Relaxed structures from a DFT study of Co(CO)3(NO) adsorbed on bare C54-TiSi2(001)

They can include metastable forms and reference structures, such as a clean host or a free molecule. Learned potentials proposed many of the starting structures, and made any amorphous part.

A slab (3 C, 1 Co, 1 N, 4 O, 64 Si and 32 Ti atoms), relaxed in r2SCAN+rVV10 with the first 48 atoms held:
105
Lattice="12.5473 0 0 -1.763 12.492 0 0 0 27" pbc="T T F"
Si 4.962 0.254 5
Ti 2.242 0.781 5
Si 12.07 1.307 5
Si 9.447 1.816 5
Ti 6.727 2.342 5
Si 4.008 2.869 5
Si 1.384 3.377 5
Ti 11.212 3.904 5
Si 8.493 4.43 5
Si 5.869 4.939 5
Ti 3.15 5.465 5
Si 0.43 5.992 5
Si 10.354 6.5 5
Ti 7.635 7.027 5
Si 4.915 7.553 5
Si 2.292 8.062 5
Ti -0.428 8.588 5
Si 9.4 9.115 5
Si 6.776 9.623 5
Ti 4.057 10.15 5
Si 1.337 10.676 5
Si -1.286 11.184 5
Ti 8.542 11.711 5
Si 5.822 12.238 5
Ti 0 0 7.127
Si 9.828 0.527 7.127
Si 7.204 1.035 7.127
Ti 4.485 1.562 7.127
Si 1.765 2.088 7.127
Si 11.689 2.596 7.127
Ti 8.97 3.123 7.127
Si 6.25 3.65 7.127
Si 3.627 4.158 7.127
Ti 0.907 4.684 7.127
Si 10.735 5.211 7.127
Si 8.112 5.719 7.127
Ti 5.392 6.246 7.127
Si 2.673 6.773 7.127
Si 0.049 7.281 7.127
Ti 9.877 7.808 7.127
Si 7.157 8.334 7.127
Si 4.534 8.842 7.127
Ti 1.815 9.369 7.127
Si -0.905 9.896 7.127
Si 9.019 10.404 7.127
Ti 6.299 10.931 7.127
Si 3.58 11.457 7.127
Si 0.956 11.965 7.127
Ti 6.269 0.003 9.242
Ti -0.869 6.241 9.231
Si 0.901 8.323 9.243
Si 2.738 10.418 9.239
Si 3.542 0.527 9.254
Si 0.911 1.061 9.262
Ti 10.769 1.562 9.28
Si 8.038 2.096 9.267
Si 5.435 2.552 9.269
Ti 2.702 3.116 9.296
Si -0.05 3.698 9.291
Si 9.913 4.154 9.292
Ti 7.158 4.656 9.309
Si 4.468 5.2 9.262
Si 1.834 5.712 9.261
Si 8.93 6.734 9.271
Si 6.369 7.263 9.323
Ti 3.63 7.798 9.337
Si 10.836 8.818 9.333
Ti 8.081 9.382 9.309
Si 5.375 9.936 9.33
Ti 0.023 10.94 9.327
Si 9.861 11.444 9.293
Si 7.234 11.983 9.262
Ti 4.837 3.792 11.35
Si 3.156 9.303 11.337
Si 0.552 9.463 11.34
Si 11.211 0.165 11.395
Ti 8.512 0.827 11.407
Si 5.795 1.242 11.431
Si 3.193 1.685 11.387
Ti 0.423 2.4 11.397
Si 10.229 2.865 11.383
Si 2.121 4.496 11.385
Si -0.401 5.036 11.44
Si 6.375 5.944 11.419
Si 3.967 6.258 11.443
Ti 1.415 7.049 11.387
Si 11.274 7.392 11.438
Si 8.78 8.152 11.402
Si 7.46 10.795 11.353
Ti 2.214 11.695 11.382
Si -0.494 12.458 11.392
Si 7.675 3.344 11.495
Ti 9.355 5.49 11.501
Ti 5.856 8.612 11.499
Ti 10.375 10.135 11.548
Si 4.884 11.339 11.475
N 7.677 5.868 12.606
O 8.169 4.481 12.868
C 9.199 8.986 13.131
Co 7.969 7.679 13.505
O 10.024 9.8 13.57
C 6.387 8.326 13.797
O 5.365 8.907 13.879
C 8.729 7.231 15.03
O 9.234 6.979 16.024

A slab (3 C, 1 Co, 1 N, 4 O, 64 Si and 32 Ti atoms), relaxed in r2SCAN+rVV10 with the first 48 atoms held:
105
Lattice="12.5473 0 0 -1.763 12.492 0 0 0 27" pbc="T T F"
Si 4.962 0.254 5
Ti 2.242 0.781 5
Si 12.07 1.307 5
Si 9.447 1.816 5
Ti 6.727 2.342 5
Si 4.008 2.869 5
Si 1.384 3.377 5
Ti 11.212 3.904 5
Si 8.493 4.43 5
Si 5.869 4.939 5
Ti 3.15 5.465 5
Si 0.43 5.992 5
Si 10.354 6.5 5
Ti 7.635 7.027 5
Si 4.915 7.553 5
Si 2.292 8.062 5
Ti -0.428 8.588 5
Si 9.4 9.115 5
Si 6.776 9.623 5
Ti 4.057 10.15 5
Si 1.337 10.676 5
Si -1.286 11.184 5
Ti 8.542 11.711 5
Si 5.822 12.238 5
Ti 0 0 7.127
Si 9.828 0.527 7.127
Si 7.204 1.035 7.127
Ti 4.485 1.562 7.127
Si 1.765 2.088 7.127
Si 11.689 2.596 7.127
Ti 8.97 3.123 7.127
Si 6.25 3.65 7.127
Si 3.627 4.158 7.127
Ti 0.907 4.684 7.127
Si 10.735 5.211 7.127
Si 8.112 5.719 7.127
Ti 5.392 6.246 7.127
Si 2.673 6.773 7.127
Si 0.049 7.281 7.127
Ti 9.877 7.808 7.127
Si 7.157 8.334 7.127
Si 4.534 8.842 7.127
Ti 1.815 9.369 7.127
Si -0.905 9.896 7.127
Si 9.019 10.404 7.127
Ti 6.299 10.931 7.127
Si 3.58 11.457 7.127
Si 0.956 11.965 7.127
Si 0.921 1.063 9.249
Si 8.063 2.07 9.245
Si 9.881 4.195 9.244
Si 1.816 5.718 9.241
Si 0.891 8.349 9.244
Ti 8.082 9.368 9.246
Ti 4.524 12.487 9.232
Si 3.564 0.492 9.274
Ti 10.754 1.556 9.341
Si 5.435 2.555 9.295
Ti 2.731 3.12 9.339
Si 0 3.687 9.327
Ti 7.18 4.69 9.336
Si 4.493 5.201 9.287
Ti 11.661 6.247 9.3
Si 8.931 6.807 9.294
Si 6.312 7.32 9.255
Ti 3.604 7.824 9.319
Si 10.805 8.809 9.277
Si 5.345 9.934 9.293
Si 2.732 10.439 9.275
Ti 0.003 10.937 9.296
Si 9.871 11.43 9.253
Si 7.237 11.92 9.287
Si 10.235 3.095 11.347
Si 7.725 3.181 11.349
Ti 1.376 7.045 11.318
Si -0.527 12.396 11.342
Si 11.216 0.003 11.395
Ti 8.574 0.753 11.378
Si 5.83 1.237 11.386
Si 3.215 1.706 11.422
Si 2.293 4.672 11.419
Ti 9.444 5.505 11.397
Si 6.681 6.208 11.366
Si 4.141 6.386 11.411
Si 8.547 8.159 11.448
Ti 5.779 8.631 11.409
Si 3.055 9.268 11.367
Si 0.507 9.498 11.36
Ti 10.376 10.114 11.39
Si 7.631 10.578 11.448
Si 4.981 11.284 11.42
Ti 0.389 2.381 11.452
Ti 4.947 3.854 11.455
Si 11.231 7.56 11.463
Ti 2.234 11.747 11.542
Si -0.476 5.293 11.833
N 1.552 3.551 12.599
O 0.153 3.845 12.899
C 3.338 0.947 13.63
Co 2.974 2.633 13.705
O 1.925 12.299 13.695
C 4.432 3.566 13.826
O 5.513 4.016 13.915
C 2.153 2.828 15.265
O 1.642 2.918 16.282

A slab (3 C, 1 Co, 1 N, 4 O, 64 Si and 32 Ti atoms), relaxed in r2SCAN+rVV10 with the first 48 atoms held:
105
Lattice="12.5473 0 0 -1.763 12.492 0 0 0 27" pbc="T T F"
Si 4.962 0.254 5
Ti 2.242 0.781 5
Si 12.07 1.307 5
Si 9.447 1.816 5
Ti 6.727 2.342 5
Si 4.008 2.869 5
Si 1.384 3.377 5
Ti 11.212 3.904 5
Si 8.493 4.43 5
Si 5.869 4.939 5
Ti 3.15 5.465 5
Si 0.43 5.992 5
Si 10.354 6.5 5
Ti 7.635 7.027 5
Si 4.915 7.553 5
Si 2.292 8.062 5
Ti -0.428 8.588 5
Si 9.4 9.115 5
Si 6.776 9.623 5
Ti 4.057 10.15 5
Si 1.337 10.676 5
Si -1.286 11.184 5
Ti 8.542 11.711 5
Si 5.822 12.238 5
Ti 0 0 7.127
Si 9.828 0.527 7.127
Si 7.204 1.035 7.127
Ti 4.485 1.562 7.127
Si 1.765 2.088 7.127
Si 11.689 2.596 7.127
Ti 8.97 3.123 7.127
Si 6.25 3.65 7.127
Si 3.627 4.158 7.127
Ti 0.907 4.684 7.127
Si 10.735 5.211 7.127
Si 8.112 5.719 7.127
Ti 5.392 6.246 7.127
Si 2.673 6.773 7.127
Si 0.049 7.281 7.127
Ti 9.877 7.808 7.127
Si 7.157 8.334 7.127
Si 4.534 8.842 7.127
Ti 1.815 9.369 7.127
Si -0.905 9.896 7.127
Si 9.019 10.404 7.127
Ti 6.299 10.931 7.127
Si 3.58 11.457 7.127
Si 0.956 11.965 7.127
Si 9.925 4.134 9.224
Si 7.217 11.961 9.238
Ti 4.497 12.49 9.247
Si 3.514 0.584 9.285
Si 0.893 1.094 9.264
Ti 10.733 1.58 9.307
Si 8.016 2.081 9.269
Si 5.408 2.569 9.288
Ti 2.693 3.141 9.25
Si -0.043 3.66 9.262
Ti 7.187 4.665 9.33
Si 4.48 5.181 9.25
Si 1.875 5.696 9.308
Ti -0.874 6.255 9.256
Si 8.928 6.772 9.255
Si 6.374 7.26 9.308
Ti 3.612 7.816 9.337
Si 0.905 8.312 9.272
Si 10.759 8.824 9.32
Si 5.358 9.912 9.306
Si 2.72 10.431 9.262
Ti 0.014 10.962 9.327
Si 9.846 11.474 9.256
Ti 8.093 9.342 9.367
Si 11.117 0.129 11.337
Si -0.187 5.042 11.324
Si 7.389 10.772 11.344
Ti 8.439 0.717 11.384
Si 5.774 1.223 11.418
Si 3.069 1.874 11.43
Ti 0.303 2.411 11.442
Si 7.573 3.214 11.432
Ti 4.932 3.848 11.42
Ti 9.541 5.381 11.406
Si 6.608 6.059 11.437
Si 4.095 6.29 11.356
Si 11.248 7.561 11.383
Ti 5.895 8.573 11.438
Si 3.096 9.332 11.387
Si 0.512 9.482 11.368
Ti 2.171 11.76 11.395
Si -0.547 12.472 11.379
Si 10.006 2.795 11.462
Si 2.238 4.327 11.475
Ti 1.429 7.043 11.51
Ti 10.36 10.243 11.482
Si 4.839 11.257 11.466
Si 8.551 8.349 12.1
N 9.805 7.103 12.341
C 11.029 4.275 12.424
O 11.227 2.874 12.773
O 9.363 9.597 12.893
Co 11.219 5.952 13.378
C 0.196 6.691 13.645
O 1.318 7.093 13.743
C 10.632 5.378 14.915
O 10.299 4.967 15.931

A slab (3 C, 1 Co, 1 N, 4 O, 64 Si and 32 Ti atoms), relaxed in r2SCAN+rVV10 with the first 48 atoms held:
105
Lattice="12.5473 0 0 -1.763 12.492 0 0 0 27" pbc="T T F"
Si 4.962 0.254 5
Ti 2.242 0.781 5
Si 12.07 1.307 5
Si 9.447 1.816 5
Ti 6.727 2.342 5
Si 4.008 2.869 5
Si 1.384 3.377 5
Ti 11.212 3.904 5
Si 8.493 4.43 5
Si 5.869 4.939 5
Ti 3.15 5.465 5
Si 0.43 5.992 5
Si 10.354 6.5 5
Ti 7.635 7.027 5
Si 4.915 7.553 5
Si 2.292 8.062 5
Ti -0.428 8.588 5
Si 9.4 9.115 5
Si 6.776 9.623 5
Ti 4.057 10.15 5
Si 1.337 10.676 5
Si -1.286 11.184 5
Ti 8.542 11.711 5
Si 5.822 12.238 5
Ti 0 0 7.127
Si 9.828 0.527 7.127
Si 7.204 1.035 7.127
Ti 4.485 1.562 7.127
Si 1.765 2.088 7.127
Si 11.689 2.596 7.127
Ti 8.97 3.123 7.127
Si 6.25 3.65 7.127
Si 3.627 4.158 7.127
Ti 0.907 4.684 7.127
Si 10.735 5.211 7.127
Si 8.112 5.719 7.127
Ti 5.392 6.246 7.127
Si 2.673 6.773 7.127
Si 0.049 7.281 7.127
Ti 9.877 7.808 7.127
Si 7.157 8.334 7.127
Si 4.534 8.842 7.127
Ti 1.815 9.369 7.127
Si -0.905 9.896 7.127
Si 9.019 10.404 7.127
Ti 6.299 10.931 7.127
Si 3.58 11.457 7.127
Si 0.956 11.965 7.127
Si 5.412 2.586 9.246
Si 9.871 4.165 9.242
Ti 8.07 9.362 9.238
Ti 0.029 10.958 9.229
Si 9.873 11.387 9.249
Ti 6.286 0.002 9.258
Si 3.541 0.553 9.253
Si 0.952 1.006 9.271
Ti 10.803 1.492 9.269
Si 8.06 2.024 9.287
Ti 2.677 3.151 9.296
Si -0.035 3.686 9.349
Ti 7.166 4.68 9.27
Si 4.464 5.208 9.253
Si 1.836 5.752 9.321
Si 8.912 6.81 9.337
Si 6.306 7.287 9.256
Ti 3.609 7.845 9.31
Si 10.847 8.804 9.264
Si 5.36 9.93 9.27
Si 2.74 10.47 9.251
Si 7.258 11.938 9.314
Ti 11.634 6.224 9.402
Si 0.881 8.389 9.437
Si 11.341 0.051 11.316
Si 5.895 1.396 11.343
Si 3.244 1.807 11.347
Si 10.13 2.772 11.272
Ti 0.455 2.285 11.416
Si 7.652 3.281 11.351
Ti 5.032 3.898 11.361
Si 2.212 4.557 11.406
Ti 9.331 5.359 11.447
Si 6.753 6.168 11.366
Si 4.269 6.326 11.399
Ti 5.79 8.594 11.374
Si 3.142 9.416 11.391
Ti 10.415 10.037 11.392
Si 7.655 10.607 11.422
Si 5.014 11.126 11.392
Ti 2.344 11.842 11.413
Si -0.404 12.265 11.43
N 11.236 6.137 11.475
Si 8.517 8.158 11.46
Si 0.551 10.02 11.501
Ti 8.591 0.767 11.581
Ti 1.785 7.234 11.559
Si -0.277 4.741 11.744
Si -0.877 7.799 11.837
O 0.428 7.436 12.815
C 9.849 1.95 13.045
Co 11.134 3.341 13.171
O 9.119 1.124 13.594
C 10.213 4.678 13.78
O 9.485 5.596 13.858
C -0.105 2.618 14.08
O 0.771 2.158 14.673

A slab (3 C, 1 Co, 1 N, 4 O, 64 Si and 32 Ti atoms), relaxed in rev-vdW-DF2 with the first 48 atoms held:
105
Lattice="12.6175 0 0 -1.7729 12.5619 0 0 0 27.1512" pbc="T T F"
Si 4.99 0.255 5.028
Ti 2.255 0.785 5.028
Si 12.138 1.314 5.028
Si 9.5 1.826 5.028
Ti 6.765 2.355 5.028
Si 4.03 2.885 5.028
Si 1.392 3.396 5.028
Ti 11.275 3.926 5.028
Si 8.541 4.455 5.028
Si 5.902 4.967 5.028
Ti 3.168 5.496 5.028
Si 0.432 6.026 5.028
Si 10.412 6.536 5.028
Ti 7.678 7.066 5.028
Si 4.942 7.595 5.028
Si 2.305 8.107 5.028
Ti -0.43 8.636 5.028
Si 9.453 9.166 5.028
Si 6.814 9.677 5.028
Ti 4.08 10.207 5.028
Si 1.344 10.736 5.028
Si -1.293 11.247 5.028
Ti 8.59 11.777 5.028
Si 5.855 12.306 5.028
Ti 0 0 7.167
Si 9.883 0.53 7.167
Si 7.244 1.041 7.167
Ti 4.51 1.571 7.167
Si 1.775 2.1 7.167
Si 11.755 2.611 7.167
Ti 9.02 3.141 7.167
Si 6.285 3.67 7.167
Si 3.647 4.181 7.167
Ti 0.912 4.71 7.167
Si 10.795 5.24 7.167
Si 8.157 5.751 7.167
Ti 5.422 6.281 7.167
Si 2.688 6.811 7.167
Si 0.049 7.322 7.167
Ti 9.932 7.852 7.167
Si 7.197 8.381 7.167
Si 4.559 8.892 7.167
Ti 1.825 9.421 7.167
Si -0.91 9.951 7.167
Si 9.069 10.462 7.167
Ti 6.334 10.992 7.167
Si 3.6 11.521 7.167
Si 0.961 12.032 7.167
Ti 6.304 0.004 9.296
Si 3.573 0.528 9.306
Si 0.91 1.059 9.314
Ti 10.83 1.568 9.335
Si 8.094 2.112 9.314
Si 5.457 2.574 9.318
Si -0.042 3.715 9.338
Si 9.959 4.177 9.344
Si 4.49 5.24 9.314
Si 1.834 5.745 9.311
Ti -0.874 6.275 9.284
Si 8.985 6.774 9.318
Si 0.91 8.375 9.297
Si 2.747 10.468 9.293
Si 9.927 11.501 9.34
Si 7.266 12.046 9.315
Ti 2.718 3.133 9.352
Ti 7.196 4.686 9.361
Si 6.395 7.31 9.367
Ti 3.647 7.842 9.378
Si 10.887 8.867 9.383
Ti 8.121 9.438 9.354
Si 5.408 9.99 9.377
Ti 0.026 10.999 9.372
Ti 0.426 2.399 11.445
Si 10.29 2.892 11.448
Ti 4.864 3.829 11.4
Si 2.135 4.528 11.447
Ti 1.405 7.087 11.44
Si 3.169 9.326 11.406
Si 0.538 9.528 11.411
Si 7.508 10.851 11.427
Ti 2.243 11.757 11.432
Si 11.283 0.154 11.456
Ti 8.566 0.838 11.453
Si 5.834 1.275 11.491
Si 3.222 1.691 11.457
Si -0.42 5.033 11.501
Ti 9.401 5.526 11.549
Si 6.419 5.987 11.483
Si 3.994 6.334 11.513
Si 11.31 7.432 11.503
Si 8.773 8.207 11.461
Ti 5.895 8.655 11.549
Si 4.927 11.389 11.533
Si -0.483 12.509 11.459
Si 7.704 3.371 11.566
Ti 10.419 10.187 11.598
N 7.738 5.933 12.671
O 8.23 4.512 12.939
C 9.224 9.047 13.188
Co 7.949 7.771 13.586
O 10.066 9.853 13.63
C 6.357 8.433 13.868
O 5.35 9.034 14.03
C 8.64 7.378 15.169
O 9.104 7.165 16.201

A slab (3 C, 1 Co, 1 N, 4 O, 64 Si and 32 Ti atoms), relaxed in vdW-DF2 with the first 48 atoms held:
105
Lattice="12.8861 0 0 -1.8106 12.8293 0 0 0 27.729" pbc="T T F"
Si 5.096 0.261 5.135
Ti 2.303 0.802 5.135
Si 12.396 1.342 5.135
Si 9.702 1.865 5.135
Ti 6.909 2.405 5.135
Si 4.116 2.946 5.135
Si 1.421 3.468 5.135
Ti 11.515 4.009 5.135
Si 8.722 4.55 5.135
Si 6.028 5.072 5.135
Ti 3.235 5.613 5.135
Si 0.442 6.154 5.135
Si 10.634 6.676 5.135
Ti 7.841 7.217 5.135
Si 5.048 7.757 5.135
Si 2.354 8.28 5.135
Ti -0.44 8.82 5.135
Si 9.654 9.361 5.135
Si 6.959 9.883 5.135
Ti 4.166 10.424 5.135
Si 1.373 10.964 5.135
Si -1.321 11.486 5.135
Ti 8.773 12.027 5.135
Si 5.979 12.568 5.135
Ti 0 0 7.319
Si 10.093 0.541 7.319
Si 7.399 1.063 7.319
Ti 4.606 1.604 7.319
Si 1.813 2.144 7.319
Si 12.005 2.666 7.319
Ti 9.212 3.207 7.319
Si 6.419 3.749 7.319
Si 3.725 4.27 7.319
Ti 0.931 4.811 7.319
Si 11.025 5.352 7.319
Si 8.331 5.873 7.319
Ti 5.538 6.415 7.319
Si 2.745 6.956 7.319
Si 0.05 7.478 7.319
Ti 10.144 8.019 7.319
Si 7.35 8.559 7.319
Si 4.656 9.081 7.319
Ti 1.864 9.622 7.319
Si -0.929 10.163 7.319
Si 9.262 10.685 7.319
Ti 6.469 11.226 7.319
Si 3.677 11.766 7.319
Si 0.982 12.288 7.319
Si 3.708 0.522 9.512
Si 0.945 1.07 9.52
Si 5.552 2.623 9.487
Si 10.174 4.302 9.533
Ti 7.348 4.794 9.489
Si 4.542 5.389 9.484
Si 1.862 5.886 9.476
Ti -0.889 6.421 9.454
Si 9.198 6.981 9.464
Si 6.479 7.473 9.482
Ti 3.684 8.009 9.516
Si 0.899 8.565 9.482
Ti 8.294 9.618 9.52
Si 5.444 10.117 9.504
Ti 0.04 11.228 9.543
Si 7.52 12.272 9.527
Ti 11.067 1.593 9.613
Si 8.342 2.201 9.56
Ti 2.783 3.218 9.559
Si -0.143 3.829 9.584
Si 11.141 9.03 9.569
Si 2.904 10.635 9.575
Si 10.073 11.757 9.619
Ti 4.689 12.77 9.63
Si 6.491 11.122 11.458
Ti 0.421 2.445 11.65
Ti 4.95 3.978 11.559
Si 2.157 4.754 11.638
Si 6.589 6.072 11.566
Ti 1.368 7.236 11.626
Si 0.652 9.751 11.642
Ti 8.708 0.826 11.665
Si 3.279 1.674 11.658
Si 7.749 3.385 11.729
Ti 9.429 5.661 11.724
Si 4.112 6.569 11.723
Si 8.854 8.344 11.653
Ti 2.284 11.989 11.681
Si -0.467 12.757 11.684
Si 5.971 1.585 11.787
Si -0.502 5.163 11.81
Si 11.458 7.539 11.751
Ti 6.113 8.624 11.789
Si 3.217 9.4 11.755
Ti 10.866 10.38 11.775
Si 11.725 0.008 11.891
Si 10.831 2.091 12.382
N 7.774 7.098 12.41
Si 4.7 12.318 12.635
O 8.737 4.235 12.796
O 10.224 10.117 13.956
Co 7.854 8.348 14.085
C 9.264 9.4 14.052
C 6.322 9.25 14.421
O 5.5 9.885 14.954
C 7.968 7.182 15.492
O 8.08 6.481 16.401

A slab (3 C, 1 Co, 1 N, 4 O, 64 Si and 32 Ti atoms), relaxed in optB88-vdW with the first 48 atoms held:
105
Lattice="12.6778 0 0 -1.7814 12.6219 0 0 0 27.2808" pbc="T T F"
Si 5.014 0.257 5.052
Ti 2.265 0.789 5.052
Si 12.195 1.321 5.052
Si 9.545 1.835 5.052
Ti 6.797 2.366 5.052
Si 4.05 2.899 5.052
Si 1.398 3.412 5.052
Ti 11.329 3.945 5.052
Si 8.581 4.476 5.052
Si 5.93 4.99 5.052
Ti 3.183 5.522 5.052
Si 0.434 6.054 5.052
Si 10.462 6.568 5.052
Ti 7.714 7.1 5.052
Si 4.966 7.632 5.052
Si 2.316 8.146 5.052
Ti -0.433 8.677 5.052
Si 9.498 9.21 5.052
Si 6.847 9.723 5.052
Ti 4.099 10.256 5.052
Si 1.351 10.787 5.052
Si -1.299 11.3 5.052
Ti 8.631 11.833 5.052
Si 5.883 12.365 5.052
Ti 0 0 7.201
Si 9.93 0.532 7.201
Si 7.279 1.046 7.201
Ti 4.532 1.578 7.201
Si 1.783 2.11 7.201
Si 11.811 2.623 7.201
Ti 9.063 3.156 7.201
Si 6.315 3.688 7.201
Si 3.665 4.201 7.201
Ti 0.916 4.733 7.201
Si 10.847 5.265 7.201
Si 8.196 5.779 7.201
Ti 5.448 6.311 7.201
Si 2.701 6.843 7.201
Si 0.049 7.357 7.201
Ti 9.98 7.889 7.201
Si 7.231 8.421 7.201
Si 4.581 8.934 7.201
Ti 1.834 9.466 7.201
Si -0.914 9.999 7.201
Si 9.113 10.512 7.201
Ti 6.364 11.045 7.201
Si 3.617 11.576 7.201
Si 0.966 12.089 7.201
Si 3.6 0.54 9.348
Si 5.461 2.622 9.345
Si 4.481 5.301 9.345
Si 1.829 5.801 9.349
Ti -0.886 6.321 9.331
Si 9.063 6.824 9.328
Si 6.381 7.348 9.34
Si 0.897 8.424 9.349
Si 2.776 10.492 9.344
Si 7.319 12.059 9.336
Si 0.922 1.064 9.375
Ti 10.887 1.561 9.4
Si 8.184 2.113 9.386
Ti 2.725 3.168 9.429
Si -0.083 3.739 9.405
Si 9.993 4.191 9.433
Ti 7.243 4.708 9.393
Ti 3.625 7.889 9.384
Si 10.954 8.9 9.422
Ti 8.187 9.453 9.381
Si 5.454 9.959 9.368
Ti 0.037 11.059 9.387
Si 9.997 11.57 9.385
Ti 4.572 12.599 9.422
Ti 4.906 3.929 11.426
Si 6.541 6.031 11.428
Ti 2.329 11.824 11.448
Ti 8.57 0.708 11.469
Si 5.817 1.465 11.521
Si 3.284 1.666 11.515
Ti 0.433 2.416 11.501
Si 2.09 4.648 11.485
Si 4.066 6.451 11.526
Ti 1.355 7.14 11.502
Si 8.846 8.18 11.45
Ti 6.064 8.602 11.541
Si 3.163 9.328 11.489
Si 0.533 9.65 11.465
Si 7.634 10.845 11.457
Si 5.092 11.095 11.505
Si -0.448 12.507 11.51
Si 11.385 0.075 11.578
Si 7.7 3.246 11.606
Si -0.553 5.058 11.591
Ti 9.314 5.541 11.58
Si 11.313 7.463 11.613
Ti 10.524 10.241 11.61
Si 10.548 2.253 11.921
N 7.668 7.109 12.266
O 8.541 4.215 12.69
C 9.113 9.431 13.739
Co 7.675 8.451 13.786
O 10.108 10.106 13.784
C 6.15 9.283 14.146
O 5.306 9.879 14.686
C 7.857 7.432 15.236
O 7.995 6.809 16.195

The free adsorbate (3 C, 1 Co, 1 N and 4 O atoms), relaxed in optB88-vdW:
9
pbc="F F F"
Co 0.102 -0.151 -0.047
C -1.672 -0.422 0.115
O -2.798 -0.621 0.208
C 0.526 0.628 1.521
O 0.819 1.107 2.522
C 0.169 1.24 -1.191
O 0.227 2.114 -1.933
N 0.999 -1.48 -0.456
O 1.627 -2.416 -0.739

A slab (3 C, 1 Co, 1 N, 4 O, 64 Si and 32 Ti atoms), relaxed in rev-vdW-DF2 with the first 48 atoms held:
105
Lattice="12.6175 0 0 -1.7729 12.5619 0 0 0 27.1512" pbc="T T F"
Si 4.99 0.255 5.028
Ti 2.255 0.785 5.028
Si 12.138 1.314 5.028
Si 9.5 1.826 5.028
Ti 6.765 2.355 5.028
Si 4.03 2.885 5.028
Si 1.392 3.396 5.028
Ti 11.275 3.926 5.028
Si 8.541 4.455 5.028
Si 5.902 4.967 5.028
Ti 3.168 5.496 5.028
Si 0.432 6.026 5.028
Si 10.412 6.536 5.028
Ti 7.678 7.066 5.028
Si 4.942 7.595 5.028
Si 2.305 8.107 5.028
Ti -0.43 8.636 5.028
Si 9.453 9.166 5.028
Si 6.814 9.677 5.028
Ti 4.08 10.207 5.028
Si 1.344 10.736 5.028
Si -1.293 11.247 5.028
Ti 8.59 11.777 5.028
Si 5.855 12.306 5.028
Ti 0 0 7.167
Si 9.883 0.53 7.167
Si 7.244 1.041 7.167
Ti 4.51 1.571 7.167
Si 1.775 2.1 7.167
Si 11.755 2.611 7.167
Ti 9.02 3.141 7.167
Si 6.285 3.67 7.167
Si 3.647 4.181 7.167
Ti 0.912 4.71 7.167
Si 10.795 5.24 7.167
Si 8.157 5.751 7.167
Ti 5.422 6.281 7.167
Si 2.688 6.811 7.167
Si 0.049 7.322 7.167
Ti 9.932 7.852 7.167
Si 7.197 8.381 7.167
Si 4.559 8.892 7.167
Ti 1.825 9.421 7.167
Si -0.91 9.951 7.167
Si 9.069 10.462 7.167
Ti 6.334 10.992 7.167
Si 3.6 11.521 7.167
Si 0.961 12.032 7.167
Ti 6.317 0.005 9.319
Si 3.567 0.558 9.305
Si 0.948 1.015 9.316
Ti 10.862 1.503 9.311
Si 8.101 2.048 9.34
Si 5.429 2.606 9.294
Ti 2.69 3.17 9.347
Si 9.918 4.198 9.288
Ti 7.203 4.709 9.314
Si 4.491 5.242 9.305
Si 6.34 7.318 9.306
Si 10.897 8.845 9.318
Ti 8.115 9.415 9.297
Si 5.404 9.982 9.313
Si 2.75 10.516 9.306
Ti 0.025 11.023 9.287
Si 9.933 11.462 9.306
Si -0.029 3.707 9.392
Si 1.836 5.781 9.367
Si 8.976 6.848 9.382
Ti 3.633 7.885 9.357
Si 7.286 12.016 9.36
Ti 11.702 6.257 9.452
Si 0.896 8.433 9.474
Si 10.2 2.783 11.319
Si 11.389 0.075 11.392
Si 5.914 1.429 11.408
Si 3.248 1.816 11.421
Si 7.688 3.328 11.419
Ti 5.042 3.925 11.415
Si 6.788 6.184 11.435
Ti 5.855 8.643 11.417
Ti 10.474 10.102 11.437
Ti 0.446 2.31 11.464
Si 2.223 4.581 11.473
Ti 9.386 5.386 11.505
N 11.286 6.172 11.53
Si 4.289 6.38 11.463
Si 8.603 8.169 11.507
Si 3.151 9.441 11.461
Si 7.69 10.703 11.474
Si 5.041 11.16 11.453
Ti 2.364 11.9 11.454
Si -0.418 12.364 11.5
Ti 8.632 0.781 11.63
Ti 1.771 7.256 11.594
Si 0.525 10.122 11.603
Si -0.278 4.777 11.82
Si -0.93 7.849 11.912
O 0.423 7.503 12.858
C 9.89 1.955 13.093
Co 11.19 3.358 13.238
O 9.132 1.153 13.66
C 10.255 4.7 13.856
O 9.522 5.626 13.932
C -0.126 2.612 14.167
O 0.721 2.141 14.806
